Relaxed structures from a DFT study of an adlayer of WCp on Si-terminated tetragonal WSi2(112)

They can include metastable forms and reference structures, such as a clean host or a free molecule. Learned potentials proposed many of the starting structures, and made any amorphous part.

A slab (C5H5Si60W25), relaxed in rev-vdW-DF2 with the first 48 atoms held:
95
Lattice="12.8777 0 0 -3.2607 9.6582 0 0 0 27.5" pbc="T T F"
Si 3.079 3.092 6
Si 9.518 3.092 6
Si -0.154 6.311 6
Si 6.285 6.311 6
Si 3.051 9.531 6
Si 9.49 9.531 6
Si 5.51 2.3 6.67
Si 11.949 2.3 6.67
Si 2.276 5.519 6.67
Si 8.715 5.519 6.67
Si -0.957 8.739 6.67
Si 5.482 8.739 6.67
W 1.479 1.485 7.322
W 7.918 1.485 7.322
W 4.685 4.705 7.322
W 11.124 4.705 7.322
W 1.451 7.924 7.322
W 7.89 7.924 7.322
Si 3.887 0.671 7.973
Si 10.326 0.671 7.973
Si 0.654 3.89 7.973
Si 7.093 3.89 7.973
Si 3.86 7.109 7.973
Si 10.299 7.109 7.973
Si 3.085 3.098 8.643
Si 9.524 3.098 8.643
Si -0.148 6.317 8.643
Si 6.29 6.317 8.643
Si 3.057 9.537 8.643
Si 9.496 9.537 8.643
W 5.493 2.283 9.294
W 11.932 2.283 9.294
W 2.26 5.503 9.294
W 8.699 5.503 9.294
W -0.973 8.722 9.294
W 5.465 8.722 9.294
Si 1.462 1.468 9.946
Si 7.901 1.468 9.946
Si 4.668 4.688 9.946
Si 11.107 4.688 9.946
Si 1.435 7.907 9.946
Si 7.874 7.907 9.946
Si 3.893 0.676 10.616
Si 10.332 0.676 10.616
Si 0.66 3.896 10.616
Si 7.099 3.896 10.616
Si 3.866 7.115 10.616
Si 10.304 7.115 10.616
W 3.075 3.109 11.287
W 9.51 3.086 11.27
W -0.159 6.305 11.254
W 6.293 6.304 11.264
W 3.043 9.524 11.312
W 9.497 9.534 11.294
Si 5.487 2.301 11.885
Si 11.943 2.294 11.879
Si 2.273 5.514 11.869
Si 8.708 5.516 11.877
Si -0.962 8.732 11.865
Si 5.479 8.718 11.883
Si 1.424 7.898 12.595
Si 7.908 1.469 12.718
Si 11.087 4.667 12.733
Si 1.47 1.468 12.777
Si 4.67 4.693 12.787
Si 7.864 7.898 12.802
W 3.913 0.696 13.185
W 10.345 0.705 13.182
W 0.669 3.918 13.179
W 7.123 3.92 13.181
W 3.892 7.137 13.184
W 10.332 7.121 13.178
Si 3.09 3.075 13.904
Si 9.505 3.071 13.887
Si -0.21 6.245 13.914
Si 6.279 6.311 13.885
Si 9.479 9.525 13.903
Si 3.011 9.473 14.049
Si -0.863 8.704 14.341
Si 5.697 2.248 14.373
Si 11.983 2.38 14.392
Si 8.835 5.511 14.39
Si 2.259 5.6 14.351
Si 5.504 8.83 14.382
W 1.394 7.873 15.172
H 4.75 0.582 17.06
C 2.59 8.282 17.125
H 3.633 8.588 17.113
C 1.456 9.154 17.101
C 2.109 6.938 17.191
C 0.677 6.976 17.199
C 0.274 8.348 17.165
H -0.747 8.713 17.244
H 2.724 6.046 17.274
H 0.015 6.115 17.256

A slab (C5H5Si60W25), relaxed in rev-vdW-DF2 with the first 48 atoms held:
95
Lattice="12.8777 0 0 -3.2607 9.6582 0 0 0 27.5" pbc="T T F"
Si 3.079 3.092 6
Si 9.518 3.092 6
Si -0.154 6.311 6
Si 6.285 6.311 6
Si 3.051 9.531 6
Si 9.49 9.531 6
Si 5.51 2.3 6.67
Si 11.949 2.3 6.67
Si 2.276 5.519 6.67
Si 8.715 5.519 6.67
Si -0.957 8.739 6.67
Si 5.482 8.739 6.67
W 1.479 1.485 7.322
W 7.918 1.485 7.322
W 4.685 4.705 7.322
W 11.124 4.705 7.322
W 1.451 7.924 7.322
W 7.89 7.924 7.322
Si 3.887 0.671 7.973
Si 10.326 0.671 7.973
Si 0.654 3.89 7.973
Si 7.093 3.89 7.973
Si 3.86 7.109 7.973
Si 10.299 7.109 7.973
Si 3.085 3.098 8.643
Si 9.524 3.098 8.643
Si -0.148 6.317 8.643
Si 6.29 6.317 8.643
Si 3.057 9.537 8.643
Si 9.496 9.537 8.643
W 5.493 2.283 9.294
W 11.932 2.283 9.294
W 2.26 5.503 9.294
W 8.699 5.503 9.294
W -0.973 8.722 9.294
W 5.465 8.722 9.294
Si 1.462 1.468 9.946
Si 7.901 1.468 9.946
Si 4.668 4.688 9.946
Si 11.107 4.688 9.946
Si 1.435 7.907 9.946
Si 7.874 7.907 9.946
Si 3.893 0.676 10.616
Si 10.332 0.676 10.616
Si 0.66 3.896 10.616
Si 7.099 3.896 10.616
Si 3.866 7.115 10.616
Si 10.304 7.115 10.616
W 3.071 3.085 11.312
W 9.525 3.095 11.294
W -0.158 6.328 11.287
W 6.277 6.305 11.27
W 3.06 9.523 11.264
W 9.485 9.524 11.254
Si 5.506 2.28 11.883
Si 11.943 2.293 11.865
Si 2.254 5.521 11.885
Si 8.709 5.514 11.879
Si -0.96 8.734 11.869
Si 5.475 8.735 11.877
Si 1.452 1.459 12.595
Si 4.675 4.688 12.718
Si 7.854 7.886 12.733
Si 7.892 1.459 12.801
Si 11.114 4.688 12.778
Si 1.437 7.912 12.787
W 3.919 0.698 13.184
W 10.359 0.682 13.178
W 0.68 3.915 13.185
W 7.111 3.924 13.182
W 3.89 7.14 13.182
W 10.314 7.137 13.178
Si 9.507 3.086 13.904
Si -0.144 6.294 13.904
Si 6.272 6.29 13.887
Si 3.046 9.53 13.885
Si 9.434 9.464 13.914
Si 3.039 3.033 14.05
Si 12.042 2.266 14.341
Si 5.534 2.388 14.382
Si 2.465 5.466 14.373
Si 8.749 5.601 14.392
Si 5.601 8.731 14.39
Si -0.975 8.819 14.35
W 1.422 1.432 15.172
C 2.622 1.818 17.126
H 3.67 2.11 17.114
C 1.501 2.707 17.105
H 1.55 3.793 17.067
C 0.69 0.54 17.197
C 2.122 0.481 17.189
C 0.307 1.917 17.165
H -0.708 2.298 17.246
H -0.537 9.238 17.271
H 9.633 9.347 17.251

A slab (C5H5Si60W25), relaxed in rev-vdW-DF2 with the first 48 atoms held:
95
Lattice="12.8777 0 0 -3.2607 9.6582 0 0 0 27.5" pbc="T T F"
Si 3.079 3.092 6
Si 9.518 3.092 6
Si -0.154 6.311 6
Si 6.285 6.311 6
Si 3.051 9.531 6
Si 9.49 9.531 6
Si 5.51 2.3 6.67
Si 11.949 2.3 6.67
Si 2.276 5.519 6.67
Si 8.715 5.519 6.67
Si -0.957 8.739 6.67
Si 5.482 8.739 6.67
W 1.479 1.485 7.322
W 7.918 1.485 7.322
W 4.685 4.705 7.322
W 11.124 4.705 7.322
W 1.451 7.924 7.322
W 7.89 7.924 7.322
Si 3.887 0.671 7.973
Si 10.326 0.671 7.973
Si 0.654 3.89 7.973
Si 7.093 3.89 7.973
Si 3.86 7.109 7.973
Si 10.299 7.109 7.973
Si 3.085 3.098 8.643
Si 9.524 3.098 8.643
Si -0.148 6.317 8.643
Si 6.29 6.317 8.643
Si 3.057 9.537 8.643
Si 9.496 9.537 8.643
W 5.493 2.283 9.294
W 11.932 2.283 9.294
W 2.26 5.503 9.294
W 8.699 5.503 9.294
W -0.973 8.722 9.294
W 5.465 8.722 9.294
Si 1.462 1.468 9.946
Si 7.901 1.468 9.946
Si 4.668 4.688 9.946
Si 11.107 4.688 9.946
Si 1.435 7.907 9.946
Si 7.874 7.907 9.946
Si 3.893 0.676 10.616
Si 10.332 0.676 10.616
Si 0.66 3.896 10.616
Si 7.099 3.896 10.616
Si 3.866 7.115 10.616
Si 10.304 7.115 10.616
W 3.071 3.085 11.312
W 9.525 3.095 11.294
W -0.158 6.328 11.287
W 6.277 6.306 11.27
W 3.06 9.523 11.264
W 9.485 9.524 11.254
Si 5.506 2.28 11.883
Si 11.943 2.293 11.865
Si 2.254 5.521 11.885
Si 8.708 5.514 11.879
Si -0.96 8.733 11.868
Si 5.475 8.736 11.877
Si 1.452 1.459 12.595
Si 4.675 4.688 12.719
Si 7.854 7.886 12.734
Si 7.892 1.458 12.802
Si 11.115 4.687 12.776
Si 1.437 7.912 12.786
W 3.92 0.699 13.184
W 10.36 0.683 13.179
W 0.68 3.916 13.185
W 7.111 3.924 13.182
W 3.89 7.14 13.182
W 10.313 7.137 13.178
Si 9.508 3.085 13.903
Si -0.144 6.294 13.904
Si 6.273 6.288 13.888
Si 3.046 9.53 13.885
Si 9.435 9.463 13.914
Si 3.038 3.033 14.05
Si 12.046 2.265 14.342
Si -0.972 8.816 14.349
Si 5.537 2.386 14.382
Si 2.466 5.465 14.372
Si 8.761 5.588 14.392
Si 5.611 8.722 14.39
W 1.426 1.426 15.172
C 2.646 1.724 17.124
H 3.71 1.95 17.11
C 1.584 2.683 17.111
H 1.701 3.764 17.083
C 2.062 0.421 17.183
C 0.638 0.571 17.192
C 0.344 1.971 17.168
H -0.645 2.415 17.249
H 9.527 9.423 17.242
H -0.656 9.141 17.268

A slab (C10H10Si60W26), relaxed in rev-vdW-DF2 with the first 48 atoms held:
106
Lattice="12.8777 0 0 -3.2607 9.6582 0 0 0 27.5" pbc="T T F"
Si 3.079 3.092 6
Si 9.518 3.092 6
Si -0.154 6.311 6
Si 6.285 6.311 6
Si 3.051 9.531 6
Si 9.49 9.531 6
Si 5.51 2.3 6.67
Si 11.949 2.3 6.67
Si 2.276 5.519 6.67
Si 8.715 5.519 6.67
Si -0.957 8.739 6.67
Si 5.482 8.739 6.67
W 1.479 1.485 7.322
W 7.918 1.485 7.322
W 4.685 4.705 7.322
W 11.124 4.705 7.322
W 1.451 7.924 7.322
W 7.89 7.924 7.322
Si 3.887 0.671 7.973
Si 10.326 0.671 7.973
Si 0.654 3.89 7.973
Si 7.093 3.89 7.973
Si 3.86 7.109 7.973
Si 10.299 7.109 7.973
Si 3.085 3.098 8.643
Si 9.524 3.098 8.643
Si -0.148 6.317 8.643
Si 6.29 6.317 8.643
Si 3.057 9.537 8.643
Si 9.496 9.537 8.643
W 5.493 2.283 9.294
W 11.932 2.283 9.294
W 2.26 5.503 9.294
W 8.699 5.503 9.294
W -0.973 8.722 9.294
W 5.465 8.722 9.294
Si 1.462 1.468 9.946
Si 7.901 1.468 9.946
Si 4.668 4.688 9.946
Si 11.107 4.688 9.946
Si 1.435 7.907 9.946
Si 7.874 7.907 9.946
Si 3.893 0.676 10.616
Si 10.332 0.676 10.616
Si 0.66 3.896 10.616
Si 7.099 3.896 10.616
Si 3.866 7.115 10.616
Si 10.304 7.115 10.616
W 3.057 9.52 11.249
W 9.496 9.52 11.25
W 3.078 3.092 11.336
W 9.517 3.092 11.336
W -0.163 6.322 11.278
W 6.276 6.322 11.278
Si 5.498 2.28 11.881
Si 11.937 2.28 11.881
Si 2.251 5.519 11.883
Si 8.69 5.519 11.883
Si -0.96 8.728 11.866
Si 5.479 8.728 11.865
Si 1.449 1.462 12.605
Si 7.889 1.461 12.605
Si 4.694 4.695 12.73
Si 11.133 4.696 12.729
Si 1.421 7.893 12.749
Si 7.86 7.893 12.748
W 3.92 0.676 13.183
W 10.359 0.675 13.183
W 0.669 3.914 13.186
W 7.108 3.914 13.186
W 3.874 7.138 13.18
W 10.314 7.139 13.182
Si -0.15 6.283 13.903
Si 6.289 6.284 13.903
Si 2.983 9.473 13.93
Si 9.421 9.473 13.933
Si 3.048 3.041 14.056
Si 9.486 3.042 14.057
Si -0.973 8.824 14.346
Si 5.466 8.819 14.345
Si 5.601 2.288 14.364
Si 12.035 2.292 14.363
Si 2.438 5.494 14.366
Si 8.873 5.496 14.366
W 1.435 1.434 15.176
W 7.883 1.426 15.176
H 10.255 1.379 17.043
C 9.17 1.414 17.1
C 2.7 1.599 17.107
H 3.78 1.718 17.066
C 8.366 2.599 17.129
C 1.739 2.661 17.12
H 8.731 3.623 17.113
H 1.961 3.726 17.097
C 8.298 0.28 17.169
C 1.991 0.358 17.175
C 0.592 0.65 17.208
C 6.954 0.762 17.21
C 0.438 2.073 17.192
C 6.999 2.195 17.199
H 5.343 8.897 17.242
H -0.823 9.027 17.25
H 6.058 0.148 17.268
H -0.498 2.62 17.277
H 6.146 2.865 17.274
H 9.407 9.574 17.263

A slab (C10H10Si60W26), relaxed in rev-vdW-DF2 with the first 48 atoms held:
106
Lattice="12.8777 0 0 -3.2607 9.6582 0 0 0 27.5" pbc="T T F"
Si 3.079 3.092 6
Si 9.518 3.092 6
Si -0.154 6.311 6
Si 6.285 6.311 6
Si 3.051 9.531 6
Si 9.49 9.531 6
Si 5.51 2.3 6.67
Si 11.949 2.3 6.67
Si 2.276 5.519 6.67
Si 8.715 5.519 6.67
Si -0.957 8.739 6.67
Si 5.482 8.739 6.67
W 1.479 1.485 7.322
W 7.918 1.485 7.322
W 4.685 4.705 7.322
W 11.124 4.705 7.322
W 1.451 7.924 7.322
W 7.89 7.924 7.322
Si 3.887 0.671 7.973
Si 10.326 0.671 7.973
Si 0.654 3.89 7.973
Si 7.093 3.89 7.973
Si 3.86 7.109 7.973
Si 10.299 7.109 7.973
Si 3.085 3.098 8.643
Si 9.524 3.098 8.643
Si -0.148 6.317 8.643
Si 6.29 6.317 8.643
Si 3.057 9.537 8.643
Si 9.496 9.537 8.643
W 5.493 2.283 9.294
W 11.932 2.283 9.294
W 2.26 5.503 9.294
W 8.699 5.503 9.294
W -0.973 8.722 9.294
W 5.465 8.722 9.294
Si 1.462 1.468 9.946
Si 7.901 1.468 9.946
Si 4.668 4.688 9.946
Si 11.107 4.688 9.946
Si 1.435 7.907 9.946
Si 7.874 7.907 9.946
Si 3.893 0.676 10.616
Si 10.332 0.676 10.616
Si 0.66 3.896 10.616
Si 7.099 3.896 10.616
Si 3.866 7.115 10.616
Si 10.304 7.115 10.616
W 9.482 9.519 11.247
W 3.064 3.081 11.281
W 9.536 3.091 11.286
W -0.149 6.329 11.31
W 6.271 6.301 11.3
W 3.055 9.545 11.28
Si 5.492 2.292 11.879
Si 11.948 2.29 11.859
Si 2.263 5.501 11.886
Si 8.711 5.493 11.882
Si -0.968 8.74 11.868
Si 5.461 8.729 11.878
Si 1.451 1.456 12.604
Si 4.657 4.679 12.607
Si 7.857 7.902 12.694
Si 7.89 1.476 12.773
Si 11.107 4.682 12.801
Si 1.449 7.921 12.765
W 3.904 0.7 13.197
W 10.348 0.68 13.17
W 0.687 3.898 13.199
W 7.109 3.916 13.183
W 3.877 7.137 13.187
W 10.315 7.132 13.174
Si 9.487 3.099 13.902
Si -0.148 6.298 13.918
Si 3.042 9.527 13.903
Si 9.424 9.459 13.877
Si 6.245 6.308 13.985
Si 2.992 3.008 14.175
Si 12.012 2.276 14.323
Si -0.963 8.809 14.343
Si 5.462 2.422 14.366
Si 2.402 5.476 14.38
Si 8.655 5.726 14.373
Si 5.525 8.816 14.375
W 1.344 1.374 15.198
W 4.727 4.724 15.21
H 6.286 6.911 16.743
H 7.287 4.4 16.825
C 5.716 6 16.914
H 9.364 9.07 16.929
C 0.399 0.277 17.031
C 6.248 4.676 16.985
C -0.016 1.643 17.076
H 11.832 1.994 17.088
C 1.821 0.242 17.189
C 1.155 2.456 17.225
C 4.313 5.922 17.16
H 3.624 6.762 17.182
C 2.291 1.585 17.304
H 1.15 3.541 17.277
C 5.18 3.782 17.305
H -0.83 9.003 17.27
H 3.325 1.877 17.445
C 3.982 4.55 17.41
H 5.29 2.715 17.48
H 3.003 4.181 17.688

A slab (C10H10Si60W26), relaxed in rev-vdW-DF2 with the first 48 atoms held:
106
Lattice="12.8777 0 0 -3.2607 9.6582 0 0 0 27.5" pbc="T T F"
Si 3.079 3.092 6
Si 9.518 3.092 6
Si -0.154 6.311 6
Si 6.285 6.311 6
Si 3.051 9.531 6
Si 9.49 9.531 6
Si 5.51 2.3 6.67
Si 11.949 2.3 6.67
Si 2.276 5.519 6.67
Si 8.715 5.519 6.67
Si -0.957 8.739 6.67
Si 5.482 8.739 6.67
W 1.479 1.485 7.322
W 7.918 1.485 7.322
W 4.685 4.705 7.322
W 11.124 4.705 7.322
W 1.451 7.924 7.322
W 7.89 7.924 7.322
Si 3.887 0.671 7.973
Si 10.326 0.671 7.973
Si 0.654 3.89 7.973
Si 7.093 3.89 7.973
Si 3.86 7.109 7.973
Si 10.299 7.109 7.973
Si 3.085 3.098 8.643
Si 9.524 3.098 8.643
Si -0.148 6.317 8.643
Si 6.29 6.317 8.643
Si 3.057 9.537 8.643
Si 9.496 9.537 8.643
W 5.493 2.283 9.294
W 11.932 2.283 9.294
W 2.26 5.503 9.294
W 8.699 5.503 9.294
W -0.973 8.722 9.294
W 5.465 8.722 9.294
Si 1.462 1.468 9.946
Si 7.901 1.468 9.946
Si 4.668 4.688 9.946
Si 11.107 4.688 9.946
Si 1.435 7.907 9.946
Si 7.874 7.907 9.946
Si 3.893 0.676 10.616
Si 10.332 0.676 10.616
Si 0.66 3.896 10.616
Si 7.099 3.896 10.616
Si 3.866 7.115 10.616
Si 10.304 7.115 10.616
W -0.149 6.301 11.25
W 6.29 6.301 11.249
W 3.071 3.103 11.278
W 9.51 3.102 11.278
W 3.051 9.531 11.336
W 9.49 9.531 11.336
Si 5.484 2.299 11.882
Si 11.923 2.299 11.883
Si 2.274 5.508 11.866
Si 8.712 5.508 11.865
Si -0.968 8.719 11.881
Si 5.471 8.719 11.882
Si 1.422 7.901 12.605
Si 7.861 7.9 12.605
Si 1.488 1.477 12.729
Si 7.927 1.476 12.73
Si 4.654 4.674 12.749
Si 11.094 4.674 12.748
W 3.903 0.695 13.186
W 10.341 0.695 13.187
W 0.67 3.92 13.182
W 7.108 3.919 13.18
W 3.893 7.115 13.183
W 10.331 7.115 13.183
Si 3.083 3.064 13.903
Si 9.522 3.064 13.903
Si -0.224 6.254 13.932
Si 6.217 6.253 13.931
Si 3.02 9.48 14.056
Si 9.459 9.481 14.057
Si 2.26 5.604 14.347
Si 8.7 5.6 14.344
Si 5.671 2.275 14.366
Si 12.106 2.277 14.366
Si -0.869 8.732 14.362
Si 5.574 8.727 14.365
W 1.408 7.872 15.176
W 7.857 7.866 15.176
H -2.647 7.867 17.041
H 11.922 0.42 17.11
H 5.268 0.49 17.098
C 9.146 7.88 17.098
C 2.679 7.999 17.105
H 3.762 8.084 17.062
C 8.317 9.046 17.127
C 1.753 9.091 17.121
H 8.626 5.692 17.241
C 8.298 6.727 17.168
C 1.932 6.78 17.175
C 0.542 7.117 17.209
C 6.944 7.18 17.211
C 0.434 8.545 17.192
C 6.958 8.614 17.2
H 2.346 5.778 17.251
H -0.282 6.41 17.265
H 6.062 6.547 17.27
H -0.483 9.122 17.275
H 6.093 9.267 17.279

A slab (C10H10Si60W26), relaxed in rev-vdW-DF2 with the first 48 atoms held:
106
Lattice="12.8777 0 0 -3.2607 9.6582 0 0 0 27.5" pbc="T T F"
Si 3.079 3.092 6
Si 9.518 3.092 6
Si -0.154 6.311 6
Si 6.285 6.311 6
Si 3.051 9.531 6
Si 9.49 9.531 6
Si 5.51 2.3 6.67
Si 11.949 2.3 6.67
Si 2.276 5.519 6.67
Si 8.715 5.519 6.67
Si -0.957 8.739 6.67
Si 5.482 8.739 6.67
W 1.479 1.485 7.322
W 7.918 1.485 7.322
W 4.685 4.705 7.322
W 11.124 4.705 7.322
W 1.451 7.924 7.322
W 7.89 7.924 7.322
Si 3.887 0.671 7.973
Si 10.326 0.671 7.973
Si 0.654 3.89 7.973
Si 7.093 3.89 7.973
Si 3.86 7.109 7.973
Si 10.299 7.109 7.973
Si 3.085 3.098 8.643
Si 9.524 3.098 8.643
Si -0.148 6.317 8.643
Si 6.29 6.317 8.643
Si 3.057 9.537 8.643
Si 9.496 9.537 8.643
W 5.493 2.283 9.294
W 11.932 2.283 9.294
W 2.26 5.503 9.294
W 8.699 5.503 9.294
W -0.973 8.722 9.294
W 5.465 8.722 9.294
Si 1.462 1.468 9.946
Si 7.901 1.468 9.946
Si 4.668 4.688 9.946
Si 11.107 4.688 9.946
Si 1.435 7.907 9.946
Si 7.874 7.907 9.946
Si 3.893 0.676 10.616
Si 10.332 0.676 10.616
Si 0.66 3.896 10.616
Si 7.099 3.896 10.616
Si 3.866 7.115 10.616
Si 10.304 7.115 10.616
W 3.057 9.52 11.249
W 9.496 9.52 11.25
W 3.078 3.092 11.336
W 9.517 3.092 11.336
W -0.163 6.322 11.278
W 6.276 6.322 11.279
Si 5.499 2.28 11.881
Si 11.937 2.28 11.881
Si 2.251 5.519 11.883
Si 8.69 5.518 11.883
Si -0.959 8.728 11.866
Si 5.479 8.728 11.865
Si 1.449 1.462 12.605
Si 7.889 1.461 12.605
Si 4.694 4.695 12.73
Si 11.133 4.696 12.729
Si 1.421 7.893 12.749
Si 7.861 7.893 12.747
W 3.921 0.676 13.183
W 10.359 0.675 13.183
W 0.67 3.914 13.186
W 7.108 3.914 13.186
W 3.874 7.138 13.18
W 10.314 7.139 13.182
Si -0.15 6.283 13.903
Si 6.289 6.284 13.903
Si 2.984 9.473 13.93
Si 9.421 9.473 13.933
Si 3.048 3.04 14.055
Si 9.486 3.042 14.057
Si -0.973 8.823 14.346
Si 5.466 8.818 14.345
Si 5.602 2.287 14.365
Si 12.036 2.292 14.363
Si 2.439 5.493 14.366
Si 8.872 5.497 14.366
W 1.436 1.434 15.176
W 7.885 1.426 15.176
H 10.26 1.349 17.038
C 9.176 1.399 17.098
C 2.704 1.594 17.105
H 3.784 1.709 17.062
C 8.387 2.594 17.128
C 1.747 2.659 17.12
H 8.765 3.614 17.111
H 1.972 3.723 17.097
C 8.289 0.276 17.169
C 1.992 0.355 17.174
C 0.593 0.651 17.209
C 6.951 0.776 17.213
C 0.444 2.075 17.193
C 7.015 2.208 17.2
H 5.32 8.889 17.242
H -0.826 9.023 17.248
H 6.048 0.174 17.273
H -0.49 2.625 17.28
H 6.172 2.89 17.274
H 9.407 9.578 17.265

A slab (C15H15Si60W27), relaxed in rev-vdW-DF2 with the first 48 atoms held:
117
Lattice="12.8777 0 0 -3.2607 9.6582 0 0 0 27.5" pbc="T T F"
Si 3.079 3.092 6
Si 9.518 3.092 6
Si -0.154 6.311 6
Si 6.285 6.311 6
Si 3.051 9.531 6
Si 9.49 9.531 6
Si 5.51 2.3 6.67
Si 11.949 2.3 6.67
Si 2.276 5.519 6.67
Si 8.715 5.519 6.67
Si -0.957 8.739 6.67
Si 5.482 8.739 6.67
W 1.479 1.485 7.322
W 7.918 1.485 7.322
W 4.685 4.705 7.322
W 11.124 4.705 7.322
W 1.451 7.924 7.322
W 7.89 7.924 7.322
Si 3.887 0.671 7.973
Si 10.326 0.671 7.973
Si 0.654 3.89 7.973
Si 7.093 3.89 7.973
Si 3.86 7.109 7.973
Si 10.299 7.109 7.973
Si 3.085 3.098 8.643
Si 9.524 3.098 8.643
Si -0.148 6.317 8.643
Si 6.29 6.317 8.643
Si 3.057 9.537 8.643
Si 9.496 9.537 8.643
W 5.493 2.283 9.294
W 11.932 2.283 9.294
W 2.26 5.503 9.294
W 8.699 5.503 9.294
W -0.973 8.722 9.294
W 5.465 8.722 9.294
Si 1.462 1.468 9.946
Si 7.901 1.468 9.946
Si 4.668 4.688 9.946
Si 11.107 4.688 9.946
Si 1.435 7.907 9.946
Si 7.874 7.907 9.946
Si 3.893 0.676 10.616
Si 10.332 0.676 10.616
Si 0.66 3.896 10.616
Si 7.099 3.896 10.616
Si 3.866 7.115 10.616
Si 10.304 7.115 10.616
W 3.062 3.099 11.242
W 9.523 3.099 11.268
W -0.138 6.302 11.253
W 6.278 6.299 11.273
W 3.06 9.543 11.341
W 9.479 9.527 11.317
Si 5.479 2.307 11.858
Si 11.921 2.306 11.882
Si 2.272 5.501 11.932
Si 8.709 5.502 11.879
Si -0.968 8.713 11.867
Si 5.462 8.707 11.902
Si 4.65 4.691 12.621
Si 1.449 7.896 12.609
Si 7.857 7.901 12.609
Si 1.475 1.474 12.684
Si 7.931 1.495 12.718
Si 11.097 4.675 12.786
W 3.883 0.693 13.153
W 10.338 0.692 13.184
W 0.678 3.916 13.187
W 7.115 3.927 13.18
W 3.882 7.103 13.227
W 10.326 7.116 13.18
Si 3.03 3.025 13.907
Si 9.508 3.063 13.896
Si -0.183 6.266 13.927
Si 3.017 9.504 14.034
Si 9.485 9.5 13.989
Si 6.196 6.231 14.163
Si 5.559 2.317 14.289
Si -0.879 8.726 14.331
Si -0.72 2.252 14.358
Si 8.662 5.651 14.368
Si 5.573 8.731 14.386
Si 2.335 5.567 14.538
W 4.658 4.501 15.207
W 1.39 7.956 15.171
W 7.898 7.98 15.201
H -2.874 9.633 16.738
H 10.715 0.846 16.84
H 5.686 2.04 16.841
H 3.705 0.622 16.896
C 5.236 3.025 16.916
C 9.128 9.012 16.911
H 6.379 0.087 16.984
H 3.016 2.607 16.97
C 3.84 3.312 17.046
H 7.038 4.344 17.039
C 0.906 9.308 17.023
C 7.78 9.479 16.99
C 5.957 4.251 17.093
C 9.118 7.604 17.149
C 2.302 9.03 17.053
H 9.979 6.943 17.155
H 3.418 7.12 17.209
C 2.463 7.625 17.192
C 0.198 8.072 17.182
C 1.158 7.025 17.285
H -0.879 7.961 17.264
C 6.939 8.365 17.303
C 3.705 4.695 17.351
C 5.005 5.283 17.379
H 0.92 5.976 17.441
C 7.767 7.206 17.402
H 5.868 8.417 17.482
H 2.769 5.175 17.597
H 5.239 6.313 17.62
H 7.453 6.21 17.681

A slab (C15H15Si60W27), relaxed in rev-vdW-DF2 with the first 48 atoms held:
117
Lattice="12.8777 0 0 -3.2607 9.6582 0 0 0 27.5" pbc="T T F"
Si 3.079 3.092 6
Si 9.518 3.092 6
Si -0.154 6.311 6
Si 6.285 6.311 6
Si 3.051 9.531 6
Si 9.49 9.531 6
Si 5.51 2.3 6.67
Si 11.949 2.3 6.67
Si 2.276 5.519 6.67
Si 8.715 5.519 6.67
Si -0.957 8.739 6.67
Si 5.482 8.739 6.67
W 1.479 1.485 7.322
W 7.918 1.485 7.322
W 4.685 4.705 7.322
W 11.124 4.705 7.322
W 1.451 7.924 7.322
W 7.89 7.924 7.322
Si 3.887 0.671 7.973
Si 10.326 0.671 7.973
Si 0.654 3.89 7.973
Si 7.093 3.89 7.973
Si 3.86 7.109 7.973
Si 10.299 7.109 7.973
Si 3.085 3.098 8.643
Si 9.524 3.098 8.643
Si -0.148 6.317 8.643
Si 6.29 6.317 8.643
Si 3.057 9.537 8.643
Si 9.496 9.537 8.643
W 5.493 2.283 9.294
W 11.932 2.283 9.294
W 2.26 5.503 9.294
W 8.699 5.503 9.294
W -0.973 8.722 9.294
W 5.465 8.722 9.294
Si 1.462 1.468 9.946
Si 7.901 1.468 9.946
Si 4.668 4.688 9.946
Si 11.107 4.688 9.946
Si 1.435 7.907 9.946
Si 7.874 7.907 9.946
Si 3.893 0.676 10.616
Si 10.332 0.676 10.616
Si 0.66 3.896 10.616
Si 7.099 3.896 10.616
Si 3.866 7.115 10.616
Si 10.304 7.115 10.616
W -0.16 6.325 11.243
W 6.29 6.295 11.239
W 3.07 3.091 11.307
W 9.517 3.106 11.299
W 3.059 9.534 11.327
W 9.483 9.521 11.29
Si 5.489 2.274 11.892
Si 11.935 2.281 11.87
Si 2.251 5.519 11.857
Si 8.709 5.517 11.867
Si 5.479 8.715 11.877
Si -0.981 8.723 11.955
Si 1.474 1.456 12.621
Si 1.412 7.922 12.62
Si 7.864 7.9 12.604
Si 4.664 4.692 12.687
Si 11.111 4.702 12.726
Si 7.913 1.464 12.764
W 3.894 0.687 13.225
W 10.353 0.677 13.187
W 0.654 3.927 13.152
W 7.1 3.91 13.181
W 3.89 7.115 13.154
W 10.323 7.124 13.202
Si 9.502 3.058 13.907
Si 6.205 6.249 13.908
Si -0.214 6.273 13.949
Si 3.057 3.089 13.969
Si 3.015 9.481 14.038
Si 9.456 9.455 14.146
Si 12.039 2.283 14.326
Si 2.289 5.585 14.306
Si 8.721 5.584 14.329
Si 5.529 2.406 14.374
Si 5.558 8.731 14.355
Si -0.889 8.84 14.583
W 1.448 1.614 15.206
W 1.463 7.815 15.189
W 7.82 7.81 15.186
H 0.68 4.222 16.532
H 3.335 3.595 16.637
C 2.496 2.935 16.842
C 1.11 3.271 16.825
H 3.951 8.019 16.88
C 2.883 7.879 17.012
H 8.575 5.471 17.088
H 2.687 5.647 17.07
H 5.979 6.212 17.051
C 8.208 6.495 17.075
C 2.208 6.621 17.067
C 6.832 6.887 17.093
H 10.094 7.713 17.139
H 5.397 0.32 17.211
C 2.607 1.571 17.228
C 0.366 2.12 17.23
C 0.812 6.877 17.24
C 9.007 7.682 17.156
C 6.782 8.311 17.224
C 1.911 8.915 17.182
H 0.022 6.136 17.336
C 0.632 8.288 17.325
C 8.12 8.802 17.257
H 5.889 8.92 17.335
H 11.662 0.183 17.353
H 3.544 1.053 17.359
H -0.71 2.102 17.379
C 1.291 1.061 17.475
H -0.316 8.77 17.52
H 1.043 0.076 17.855
